Relaxed structures from a DFT study of interstitial H in amorphous InGaZnO4 (cooled at 270 K/ps)

They can include metastable forms and reference structures, such as a clean host or a free molecule. Learned potentials proposed many of the starting structures, and made any amorphous part.

A periodic cell (Ga24HIn24O96Zn24, charge +1), relaxed in HSE06:
169
Lattice="12.9558 0 0 0 12.9558 0 0 0 12.9558" pbc="T T T"
O 4.507 4.419 0.141
O 9.439 6.796 0.341
Ga 10.134 5.11 0.409
Zn 4.6 11.942 0.361
O 10.574 1.402 0.62
Zn 4.432 2.154 0.674
Zn 7.566 3.46 0.736
Ga 1.929 10.787 0.819
Ga 5.224 6.014 0.926
O 6.012 10.608 0.94
O 7.889 12.815 1.062
O 11.699 4.574 1.232
Zn 12.326 0.117 1.275
O 2.536 1.448 1.268
O 3.683 6.993 1.316
O 9.303 3.811 1.384
In 0.418 5.761 1.44
O 9.784 9.724 1.401
O 1.767 4.189 1.505
O 12.22 7.71 1.502
O 4.915 0.326 1.703
O 0.48 11.421 1.66
O 6.159 2.611 1.797
Ga 10.891 2.849 1.847
Zn 9.904 7.832 1.834
In 11.784 10.236 2.006
O 3.247 10.318 2
Zn 9.065 11.493 2.03
Ga 6.633 0.8 2.131
O 12.574 1.899 2.077
Ga 1.307 2.538 2.142
O 6.141 5.435 2.404
O 10.863 12.127 2.423
Zn 3.763 8.377 2.623
Ga 6.116 10.291 2.788
O 5.688 8.55 2.936
Zn 3.349 0.661 3.004
Ga 5.742 3.808 3.22
O 7.801 10.802 3.314
O 0.999 6.278 3.382
O 10.275 7.104 3.504
O 10.34 2.395 3.577
Zn 10.774 0.539 3.725
O 3.998 3.956 3.705
O 7.292 0.683 3.834
Zn 6.185 6.882 3.755
In 12.315 7.452 3.796
O 12.413 9.509 3.821
Ga 3.236 10.785 3.8
O 1.739 2.062 3.899
Zn 2.751 5.511 3.853
O 5.031 11.333 3.901
O 2.377 12.285 4.321
O 4.488 1.488 4.397
O 7.124 3.5 4.43
O 3.038 9.069 4.388
O 4.386 6.572 4.684
Ga 8.041 1.94 4.99
Ga 3.162 2.752 4.956
O 7.55 6.673 5.042
Ga 8.36 11.199 4.98
O 9.465 12.706 5.147
Zn 11.14 3.084 5.167
In 5.649 12.946 5.164
In 9.357 7.667 5.273
In 1.089 0.588 5.406
O 11.982 0.858 5.419
O 9.342 9.763 5.543
O 2.395 4.461 5.619
Ga 4.031 8.158 5.63
In 8.132 4.779 5.699
Zn 12.369 9.643 5.701
O 11.562 7.72 5.854
O 9.33 2.846 6.034
H 3.421 12.079 5.99
O 12.179 4.306 6.181
O 7.028 11.62 6.212
O 6.878 1.408 6.447
O 2.501 1.693 6.42
Zn 4.014 5.496 6.365
O 9.777 5.844 6.425
O 5.353 9.205 6.392
Ga 10.818 12.764 6.407
O 4.113 12.228 6.664
Ga 0.987 4.51 6.816
O 11.448 11.106 6.816
Ga 11.579 6.105 6.873
O 3.189 7.188 6.941
O 0.864 9.514 6.976
O 0.396 6.192 7.407
O 8.46 8.146 7.5
Ga 6.64 8.444 7.538
O 0.935 12.62 7.525
O 4.831 4.361 7.645
O 7.398 4.589 7.594
In 9.802 9.829 7.577
In 7.784 12.796 7.713
O 9.834 0.54 7.844
Zn 10.302 2.491 7.933
In 1.548 7.859 7.903
In 4.723 10.616 7.944
In 6.228 2.696 7.996
In 2.922 0.618 8.164
Zn 8.832 6.193 8.223
O 5.659 7.074 8.21
O 1.735 3.714 8.271
In 0.02 10.706 8.404
O 12.146 2.154 8.653
O 10.746 6.42 8.81
O 11.369 9.29 8.776
O 3.343 9.368 8.844
O 6.403 9.763 8.849
Ga 0.022 0.579 8.883
O 4.339 1.993 8.921
Ga 6.26 5.422 8.895
O 8.825 11.192 8.88
O 9.675 3.802 9.133
O 6.946 0.924 9.2
In 3.541 4.003 9.246
O 3.993 12.081 9.413
O 11.909 12.208 9.635
In 4.182 7.594 9.655
O 1.577 1.039 9.828
O 7.737 6.206 9.816
O 2.086 7.121 9.762
O 6.461 3.617 9.897
Ga 10.958 7.944 9.905
In 9.914 12.68 9.939
In 0.695 3.096 9.972
Ga 10.865 4.925 9.964
O 4.735 5.598 10.143
Zn 7.895 9.783 10.057
O 12.629 4.846 10.186
O 1.004 10.562 10.21
In 5.228 0.708 10.439
Ga 0.954 6.058 10.739
In 2.992 10.493 10.661
In 8.402 3.399 10.789
O 2.235 4.456 10.847
O 9.402 8.432 10.78
O 12.374 7.375 10.888
O 10.11 1.501 10.958
Zn 12.67 11.346 11.415
Zn 5.591 4.434 11.504
O 9.973 4.785 11.547
O 4.177 8.821 11.48
O 3.94 1.668 11.813
In 8.021 6.693 11.782
O 9.036 12.101 11.826
O 5.819 12.24 11.776
Zn 11.805 1.668 11.992
O 0.535 2.558 11.968
O 7.597 9.835 11.965
In 1.939 0.933 12.112
O 7.73 2.043 12.245
O 7.353 4.728 12.252
O 0.002 0.014 12.353
Zn 9.684 9.677 12.357
O 2.83 11.801 12.443
O 11.643 10.076 12.471
Ga 9.103 0.902 12.59
O 1.332 6.458 12.571
In 12.825 8.363 12.577
Ga 7.298 11.582 12.577
Zn 2.578 4.39 12.723
Zn 2.93 7.806 12.705
Zn 5.85 9.033 12.676
O 6.212 7.165 12.792
O 1.678 9.289 12.76

A periodic cell (Ga24HIn24O96Zn24, charge +1), relaxed in r2SCAN:
169
Lattice="12.9558 0 0 0 12.9558 0 0 0 12.9558" pbc="T T T"
O 4.543 4.392 0.141
O 9.436 6.824 0.328
Ga 10.151 5.141 0.402
Zn 4.592 11.89 0.399
O 10.567 1.38 0.655
Zn 4.467 2.124 0.682
Zn 7.564 3.461 0.75
Ga 1.944 10.797 0.838
Ga 5.219 5.991 0.94
O 6.042 10.591 0.965
O 7.887 12.819 1.093
Zn 12.353 0.095 1.321
O 2.535 1.451 1.263
O 11.714 4.653 1.272
O 3.664 6.971 1.332
O 9.666 9.769 1.305
O 9.325 3.823 1.365
In 0.501 5.757 1.399
O 1.817 4.172 1.48
O 12.266 7.976 1.534
O 4.907 0.311 1.699
O 0.466 11.343 1.704
O 6.174 2.589 1.81
Zn 9.676 7.914 1.814
In 11.716 10.175 1.776
Ga 10.893 2.856 1.855
O 3.29 10.339 1.996
Zn 9.048 11.52 2.046
O 12.579 1.909 2.059
Ga 6.613 0.775 2.187
Ga 1.32 2.54 2.158
O 6.159 5.407 2.409
O 10.878 12.068 2.43
Zn 3.747 8.401 2.604
Ga 6.134 10.277 2.82
O 5.674 8.537 2.932
Zn 3.345 0.66 2.976
Ga 5.755 3.775 3.24
O 1.023 6.329 3.336
O 7.842 10.732 3.328
O 10.231 7.287 3.459
O 10.351 2.378 3.58
Zn 10.82 0.523 3.698
O 4.006 3.972 3.699
In 12.288 7.443 3.723
H 0.471 9.965 3.729
Zn 6.15 6.865 3.751
Ga 3.274 10.846 3.828
O 7.255 0.597 3.884
O 1.708 2.126 3.923
Zn 2.778 5.538 3.859
O 12.526 9.634 3.878
O 5.059 11.337 3.923
O 2.231 12.3 4.067
O 4.473 1.492 4.373
O 7.162 3.421 4.415
O 2.972 9.11 4.358
O 4.364 6.597 4.669
Ga 8.086 1.844 5.007
Ga 3.164 2.771 4.959
O 7.538 6.628 5.002
Ga 8.393 11.234 4.973
O 9.467 12.782 5.124
Zn 11.203 3.017 5.182
In 9.297 7.695 5.282
In 5.554 12.927 5.283
In 1.147 0.559 5.4
O 12.004 0.887 5.413
O 9.461 9.807 5.498
O 2.413 4.504 5.614
Ga 3.974 8.189 5.607
In 8.163 4.729 5.659
O 11.585 7.697 5.758
Zn 12.216 9.573 5.852
O 9.369 2.815 6.042
O 12.201 4.314 6.154
O 7.096 11.553 6.241
O 5.324 9.211 6.344
O 2.497 1.735 6.432
Zn 4.039 5.535 6.393
O 9.788 5.855 6.375
Ga 10.814 12.817 6.411
O 6.904 1.389 6.474
Ga 1.008 4.544 6.811
Ga 11.584 6.087 6.842
O 11.417 11.149 6.837
O 4.291 12.323 6.842
O 3.122 7.195 6.89
O 0.838 9.52 6.958
O 0.379 6.218 7.423
O 8.425 8.156 7.41
Ga 6.587 8.415 7.478
O 0.941 12.601 7.506
O 4.847 4.346 7.633
O 7.438 4.61 7.577
In 9.722 9.881 7.587
In 7.731 12.77 7.761
O 9.809 0.534 7.862
Zn 10.285 2.493 7.906
In 1.549 7.897 7.95
In 4.709 10.656 7.939
In 6.243 2.678 8.009
In 3.005 0.545 8.105
O 5.597 7.015 8.09
Zn 8.814 6.155 8.187
O 1.735 3.764 8.283
In 0.015 10.728 8.404
O 12.132 2.16 8.621
O 11.35 9.272 8.694
Ga 0.042 0.595 8.845
O 10.72 6.409 8.771
O 3.317 9.36 8.832
O 4.359 1.987 8.937
Ga 6.255 5.42 8.864
O 6.335 9.656 8.867
O 8.774 11.181 8.946
O 9.675 3.801 9.125
O 6.992 0.936 9.282
In 3.554 3.987 9.253
In 4.225 7.612 9.643
O 3.954 12.058 9.556
O 11.912 12.237 9.645
O 1.591 1.04 9.809
O 7.688 6.314 9.761
O 2.116 7.112 9.788
O 6.499 3.642 9.888
Ga 10.866 4.931 9.948
Ga 10.942 7.943 9.851
In 0.692 3.079 9.961
Zn 7.829 9.719 10.043
In 9.896 12.702 9.954
O 4.752 5.602 10.144
O 12.627 4.836 10.201
O 0.959 10.487 10.232
In 5.21 0.697 10.472
Ga 0.97 6.038 10.728
O 9.393 8.444 10.735
In 2.972 10.474 10.692
In 8.432 3.332 10.801
O 12.368 7.379 10.824
O 2.235 4.452 10.87
O 10.086 1.526 10.999
Zn 12.668 11.382 11.396
Zn 5.612 4.42 11.496
O 9.97 4.827 11.536
O 4.206 8.808 11.491
In 8.019 6.684 11.75
O 3.927 1.746 11.816
O 5.817 12.254 11.835
O 7.562 9.814 11.946
O 9.054 12.07 11.865
Zn 11.797 1.663 12.026
O 0.523 2.558 11.978
In 1.944 0.925 12.103
O 7.378 4.713 12.242
O 7.703 2.021 12.28
Zn 9.649 9.732 12.263
O 12.946 0.004 12.398
O 11.628 10.087 12.432
In 12.879 8.386 12.49
O 2.819 11.833 12.472
Ga 9.078 0.881 12.647
O 1.287 6.54 12.556
Ga 7.295 11.558 12.603
Zn 2.632 4.217 12.7
Zn 2.965 7.799 12.701
Zn 5.852 9.013 12.704
O 1.739 9.319 12.722
O 6.217 7.147 12.818

A periodic cell (Ga24HIn24O96Zn24, charge +1), relaxed in HSE06:
169
Lattice="12.9558 0 0 0 12.9558 0 0 0 12.9558" pbc="T T T"
O 4.549 4.41 0.135
O 9.441 6.807 0.316
Ga 10.148 5.126 0.395
Zn 4.593 11.905 0.399
O 10.578 1.387 0.633
Zn 4.473 2.084 0.688
Zn 7.583 3.452 0.746
Ga 1.94 10.785 0.844
Ga 5.21 6.006 0.935
O 6.029 10.598 0.967
O 7.887 12.829 1.087
Zn 12.364 0.093 1.316
O 2.546 1.418 1.26
O 11.715 4.649 1.26
O 3.668 6.99 1.33
O 9.663 9.779 1.297
O 9.337 3.82 1.375
In 0.514 5.691 1.386
O 1.834 4.135 1.461
O 12.2 8.027 1.537
O 4.925 0.312 1.716
O 0.463 11.337 1.703
O 6.182 2.595 1.816
Ga 10.907 2.846 1.842
Zn 9.72 7.916 1.786
In 11.706 10.197 1.762
O 12.597 1.911 2.02
O 3.267 10.33 2.019
Zn 9.045 11.525 2.045
Ga 1.338 2.51 2.148
Ga 6.629 0.783 2.196
O 6.134 5.426 2.41
O 10.879 12.078 2.411
Zn 3.755 8.408 2.619
Ga 6.126 10.291 2.82
Zn 3.346 0.638 2.992
O 5.674 8.555 2.955
Ga 5.745 3.795 3.228
O 1 6.325 3.297
O 7.827 10.76 3.331
O 10.232 7.29 3.451
O 10.394 2.375 3.563
Zn 10.804 0.512 3.712
O 4.004 3.962 3.714
In 12.282 7.456 3.687
H 0.454 9.993 3.701
Zn 6.15 6.875 3.758
Ga 3.269 10.833 3.848
O 7.259 0.636 3.898
O 1.711 2.101 3.914
Zn 2.766 5.529 3.86
O 12.529 9.637 3.873
O 5.048 11.342 3.929
O 2.224 12.282 4.09
O 4.463 1.472 4.393
O 7.129 3.474 4.434
O 2.98 9.105 4.388
O 4.354 6.596 4.675
Ga 8.018 1.904 5.025
Ga 3.154 2.752 4.953
O 7.554 6.636 4.994
Ga 8.39 11.22 4.979
O 9.504 12.719 5.114
Zn 11.186 3.023 5.173
In 9.306 7.69 5.265
In 5.55 12.92 5.293
In 1.145 0.543 5.405
O 12.015 0.856 5.422
O 9.422 9.78 5.523
O 2.394 4.492 5.606
Ga 3.981 8.18 5.627
In 8.154 4.757 5.682
O 11.605 7.686 5.728
Zn 12.257 9.553 5.848
O 9.345 2.831 6.021
O 12.192 4.313 6.152
O 7.099 11.594 6.233
O 2.481 1.726 6.428
Zn 4.017 5.51 6.378
O 9.789 5.877 6.372
O 5.321 9.205 6.365
Ga 10.826 12.78 6.405
O 6.882 1.415 6.491
Ga 0.993 4.534 6.806
Ga 11.585 6.089 6.819
O 11.427 11.115 6.838
O 3.148 7.184 6.92
O 4.295 12.325 6.856
O 0.848 9.496 6.989
O 0.375 6.212 7.406
O 8.42 8.16 7.438
Ga 6.589 8.447 7.51
O 0.949 12.584 7.505
O 4.851 4.36 7.643
O 7.433 4.642 7.588
In 9.736 9.863 7.591
O 9.817 0.524 7.844
In 7.739 12.786 7.755
Zn 10.296 2.474 7.923
In 1.551 7.864 7.943
In 4.7 10.661 7.943
In 6.224 2.686 8.028
In 3.006 0.55 8.098
Zn 8.808 6.198 8.197
O 5.623 7.061 8.174
O 1.736 3.774 8.276
In 0.02 10.712 8.408
O 12.153 2.145 8.617
O 11.351 9.261 8.702
Ga 0.061 0.582 8.839
O 10.715 6.408 8.785
O 3.339 9.36 8.846
O 6.364 9.74 8.839
O 4.341 2.002 8.941
Ga 6.259 5.433 8.881
O 8.802 11.195 8.923
O 9.684 3.78 9.137
In 3.547 3.998 9.244
O 6.945 0.923 9.255
O 3.945 12.062 9.556
O 11.928 12.226 9.631
In 4.194 7.603 9.661
O 1.603 1.041 9.792
O 7.708 6.278 9.8
O 2.091 7.116 9.792
In 0.697 3.078 9.945
O 6.503 3.646 9.887
Ga 10.866 4.926 9.945
Ga 10.933 7.943 9.865
In 9.923 12.683 9.939
Zn 7.836 9.763 10.043
O 4.738 5.596 10.142
O 12.628 4.829 10.186
O 0.978 10.496 10.221
In 5.188 0.688 10.457
Ga 0.954 6.035 10.738
O 9.389 8.468 10.739
In 2.977 10.479 10.681
In 8.428 3.371 10.798
O 2.231 4.458 10.856
O 12.345 7.369 10.852
O 10.119 1.483 10.977
Zn 12.684 11.37 11.393
Zn 5.623 4.44 11.497
O 9.994 4.785 11.54
O 4.18 8.808 11.493
O 3.922 1.729 11.819
In 8.007 6.693 11.771
O 5.817 12.292 11.845
O 0.547 2.539 11.944
O 7.541 9.844 11.938
O 9.047 12.071 11.85
Zn 11.819 1.644 12.016
In 1.95 0.912 12.092
O 7.75 2.041 12.261
O 7.386 4.722 12.252
Zn 9.643 9.765 12.258
O 11.63 10.09 12.425
O 0.019 12.948 12.393
In 12.848 8.373 12.513
O 2.822 11.807 12.474
Ga 9.106 0.883 12.611
O 1.256 6.53 12.569
Ga 7.287 11.581 12.604
Zn 2.656 4.188 12.676
Zn 2.934 7.808 12.714
Zn 5.844 9.027 12.688
O 6.216 7.159 12.817
O 1.696 9.305 12.75

A periodic cell (Ga24HIn24O96Zn24, charge +1), relaxed in r2SCAN:
169
Lattice="12.9558 0 0 0 12.9558 0 0 0 12.9558" pbc="T T T"
O 4.54 4.418 0.148
H 0.203 12.257 0.089
O 9.439 6.843 0.314
Zn 4.615 11.958 0.317
Ga 10.142 5.158 0.37
O 10.593 1.339 0.674
Zn 4.471 2.192 0.659
Zn 7.56 3.471 0.738
Ga 1.953 10.799 0.834
Ga 5.221 6.031 0.941
O 5.984 10.605 0.936
O 7.898 12.805 1.086
O 2.558 1.49 1.208
O 11.71 4.654 1.213
O 9.329 3.818 1.322
O 3.653 6.99 1.315
In 0.451 5.823 1.416
O 9.754 9.742 1.359
O 0.372 11.534 1.424
O 1.803 4.25 1.469
O 12.228 7.826 1.479
Zn 12.13 0.235 1.59
O 4.912 0.33 1.663
O 6.177 2.607 1.801
Ga 10.913 2.923 1.837
Zn 9.86 7.856 1.827
In 11.775 10.193 1.941
O 12.614 2.025 1.97
Zn 9.019 11.45 2.047
Ga 1.37 2.598 2.112
O 3.171 10.283 2.059
Ga 6.614 0.785 2.167
O 6.156 5.438 2.406
O 10.816 12.073 2.549
Zn 3.687 8.364 2.655
Ga 6.043 10.288 2.796
Zn 3.343 0.636 2.932
O 5.629 8.536 2.909
Ga 5.728 3.807 3.214
O 7.751 10.759 3.313
O 1.028 6.328 3.362
O 10.384 2.42 3.549
O 10.277 7.128 3.475
O 3.97 3.967 3.644
Zn 10.6 0.55 3.793
Zn 2.764 5.538 3.839
Zn 6.162 6.898 3.754
In 12.326 7.483 3.787
O 12.479 9.556 3.767
O 7.245 0.623 3.869
O 1.685 2.137 3.878
Ga 3.163 10.812 3.878
O 4.961 11.343 3.894
O 2.177 12.321 4.016
O 4.45 1.491 4.336
O 7.096 3.464 4.431
O 2.998 9.073 4.429
O 4.375 6.573 4.678
Ga 3.142 2.764 4.919
Ga 7.978 1.888 5.025
O 7.541 6.661 5.016
Ga 8.305 11.198 4.976
Zn 11.183 3.038 5.18
O 9.395 12.736 5.199
In 9.341 7.679 5.259
In 5.497 12.912 5.255
In 1.103 0.574 5.357
O 11.952 0.897 5.416
O 9.364 9.789 5.494
O 2.41 4.491 5.598
Ga 4.028 8.16 5.646
Zn 12.346 9.675 5.642
In 8.148 4.757 5.656
O 11.553 7.748 5.831
O 9.325 2.811 6.007
O 12.187 4.303 6.174
O 7.004 11.563 6.232
O 5.389 9.191 6.34
O 2.469 1.735 6.391
Zn 4.027 5.496 6.372
O 9.789 5.833 6.385
Ga 10.806 12.792 6.423
O 6.84 1.379 6.467
Ga 1.003 4.525 6.796
Ga 11.586 6.111 6.844
O 11.441 11.121 6.768
O 4.209 12.281 6.781
O 0.874 9.508 6.871
O 3.2 7.176 6.962
O 0.399 6.213 7.386
O 8.477 8.135 7.452
Ga 6.648 8.43 7.499
In 9.799 9.84 7.549
O 0.929 12.611 7.46
O 4.851 4.36 7.641
O 7.432 4.583 7.576
In 7.746 12.762 7.719
O 9.812 0.549 7.856
Zn 10.288 2.499 7.882
In 1.552 7.895 7.899
In 4.752 10.661 7.9
In 6.251 2.692 7.997
In 3.006 0.544 8.06
O 5.666 7.041 8.136
Zn 8.829 6.166 8.183
O 1.744 3.757 8.269
In 0.05 10.723 8.294
O 12.136 2.155 8.612
O 11.385 9.311 8.749
Ga 0.05 0.591 8.818
O 10.746 6.415 8.765
O 3.35 9.374 8.791
O 4.368 1.976 8.894
Ga 6.263 5.416 8.867
O 6.384 9.703 8.857
O 8.816 11.174 8.89
O 9.683 3.787 9.117
O 7.045 0.942 9.254
In 3.56 3.977 9.253
O 3.986 12.072 9.521
In 4.203 7.607 9.599
O 11.9 12.225 9.571
O 1.612 1.032 9.768
O 7.734 6.224 9.776
O 2.095 7.127 9.757
In 0.69 3.077 9.938
O 6.472 3.625 9.899
Ga 10.868 4.929 9.931
Ga 10.952 7.947 9.854
In 9.885 12.708 9.929
Zn 7.879 9.751 10.041
O 4.743 5.607 10.139
O 1.001 10.477 10.119
O 12.627 4.826 10.205
In 5.26 0.702 10.418
In 2.995 10.49 10.638
Ga 0.964 6.05 10.708
O 9.391 8.428 10.733
In 8.416 3.373 10.79
O 12.363 7.36 10.838
O 2.228 4.436 10.859
O 10.124 1.502 11.015
Zn 12.56 11.214 11.19
Zn 5.605 4.446 11.498
O 9.967 4.823 11.514
O 4.183 8.823 11.466
In 8.013 6.711 11.747
O 4.003 1.735 11.781
O 9.053 12.077 11.841
O 5.858 12.247 11.775
O 0.52 2.464 11.933
In 2.035 0.952 12.028
Zn 11.791 1.661 12.038
O 7.59 9.805 11.962
O 7.37 4.732 12.247
O 0.068 12.825 12.227
O 7.734 2.033 12.27
Zn 9.657 9.67 12.313
O 11.61 10.073 12.401
O 1.332 6.512 12.537
In 12.848 8.373 12.507
O 2.829 11.836 12.457
Ga 9.088 0.871 12.634
Ga 7.31 11.554 12.589
Zn 2.627 4.416 12.709
Zn 2.951 7.829 12.687
Zn 5.828 9.031 12.68
O 1.693 9.334 12.724
O 6.201 7.167 12.788

A periodic cell (Ga24HIn24O96Zn24, charge +1), relaxed in HSE06:
169
Lattice="12.9558 0 0 0 12.9558 0 0 0 12.9558" pbc="T T T"
O 4.526 4.443 0.149
H 0.227 12.248 0.089
O 9.416 6.829 0.326
Zn 4.617 11.97 0.324
Ga 10.132 5.155 0.376
O 10.604 1.347 0.656
Zn 4.471 2.175 0.659
Zn 7.578 3.459 0.725
Ga 1.95 10.786 0.834
Ga 5.22 6.049 0.933
O 5.986 10.615 0.94
O 7.898 12.822 1.074
O 2.565 1.486 1.201
O 11.705 4.651 1.202
O 9.335 3.818 1.333
O 3.669 7.02 1.312
In 0.439 5.809 1.411
O 9.778 9.758 1.36
O 0.365 11.514 1.417
O 1.789 4.244 1.464
O 12.216 7.813 1.476
Zn 12.129 0.233 1.576
O 4.923 0.34 1.673
O 6.184 2.616 1.797
Ga 10.922 2.918 1.824
Zn 9.857 7.866 1.816
O 12.624 2.02 1.944
In 11.773 10.205 1.967
Zn 9.025 11.473 2.042
Ga 1.375 2.589 2.099
O 3.17 10.296 2.064
Ga 6.625 0.795 2.167
O 6.137 5.457 2.404
O 10.825 12.084 2.546
Zn 3.712 8.387 2.659
Ga 6.056 10.304 2.797
Zn 3.342 0.638 2.943
O 5.647 8.557 2.932
Ga 5.724 3.825 3.2
O 0.999 6.314 3.35
O 7.761 10.779 3.315
O 10.418 2.418 3.535
O 10.269 7.146 3.472
O 3.974 3.962 3.661
Zn 10.598 0.551 3.813
Zn 2.747 5.527 3.836
Zn 6.162 6.903 3.762
In 12.31 7.474 3.769
O 12.471 9.537 3.769
O 7.256 0.656 3.87
O 1.696 2.117 3.861
Ga 3.175 10.817 3.881
O 4.969 11.353 3.896
O 2.177 12.312 4.03
O 4.446 1.477 4.356
O 7.074 3.506 4.439
O 3.013 9.087 4.441
O 4.361 6.581 4.678
Ga 3.135 2.75 4.913
Ga 7.932 1.934 5.027
O 7.551 6.659 5.016
Ga 8.316 11.183 4.983
Zn 11.158 3.051 5.175
O 9.428 12.685 5.196
In 9.344 7.666 5.256
In 5.504 12.912 5.26
In 1.105 0.561 5.355
O 11.967 0.865 5.426
O 9.338 9.758 5.522
O 2.391 4.479 5.592
Zn 12.352 9.645 5.65
In 8.133 4.77 5.684
Ga 4.031 8.162 5.652
O 11.555 7.723 5.814
O 9.305 2.821 5.99
O 12.174 4.304 6.174
O 7.02 11.594 6.223
O 2.454 1.725 6.384
Zn 4.003 5.485 6.356
O 9.777 5.842 6.397
O 5.385 9.185 6.36
Ga 10.82 12.761 6.422
O 6.828 1.398 6.47
Ga 0.988 4.514 6.791
Ga 11.578 6.105 6.842
O 11.445 11.09 6.777
O 4.229 12.288 6.794
O 0.867 9.475 6.896
O 3.219 7.176 6.977
O 0.392 6.201 7.377
O 8.467 8.139 7.488
Ga 6.646 8.458 7.526
O 0.941 12.589 7.455
O 4.843 4.375 7.644
O 7.415 4.579 7.588
In 9.802 9.825 7.56
In 7.755 12.778 7.71
O 9.821 0.535 7.846
Zn 10.301 2.474 7.919
In 1.55 7.859 7.886
In 4.743 10.665 7.902
In 3.008 0.546 8.047
In 6.222 2.691 8.003
Zn 8.823 6.196 8.2
O 5.694 7.08 8.218
O 1.738 3.762 8.264
In 0.056 10.703 8.298
O 12.162 2.137 8.607
Ga 0.073 0.575 8.809
O 10.745 6.41 8.78
O 11.376 9.3 8.762
O 3.372 9.374 8.8
O 6.403 9.772 8.836
O 4.344 1.987 8.889
Ga 6.25 5.416 8.874
O 8.836 11.184 8.875
O 9.693 3.767 9.142
O 6.989 0.932 9.216
In 3.548 3.983 9.239
O 3.977 12.074 9.517
In 4.175 7.603 9.612
O 11.928 12.206 9.554
O 1.625 1.029 9.752
O 7.755 6.141 9.814
O 2.072 7.129 9.752
In 0.696 3.071 9.927
O 6.436 3.624 9.897
Ga 10.868 4.927 9.944
Ga 10.943 7.942 9.871
In 9.924 12.675 9.914
Zn 7.877 9.793 10.045
O 4.717 5.607 10.13
O 1.023 10.473 10.108
O 12.625 4.811 10.207
In 5.239 0.69 10.399
In 3.005 10.495 10.624
Ga 0.952 6.043 10.713
O 9.375 8.423 10.741
In 8.374 3.464 10.772
O 2.225 4.437 10.844
O 12.344 7.344 10.863
O 10.194 1.439 10.99
Zn 12.59 11.205 11.187
Zn 5.583 4.472 11.498
O 9.962 4.831 11.521
O 4.165 8.83 11.465
O 4.009 1.712 11.779
In 8.006 6.719 11.759
O 9.045 12.084 11.824
O 5.854 12.273 11.78
O 0.553 2.443 11.906
In 2.052 0.943 12.017
Zn 11.828 1.634 12.032
O 7.586 9.837 11.961
O 7.799 2.069 12.228
O 0.102 12.811 12.23
O 7.346 4.748 12.261
Zn 9.655 9.693 12.309
O 11.608 10.063 12.367
O 1.324 6.494 12.541
In 12.823 8.367 12.519
O 2.831 11.816 12.457
Ga 9.127 0.887 12.576
Ga 7.307 11.585 12.586
Zn 2.619 4.43 12.702
Zn 2.928 7.835 12.692
Zn 5.827 9.049 12.669
O 6.203 7.184 12.78
O 1.659 9.316 12.754
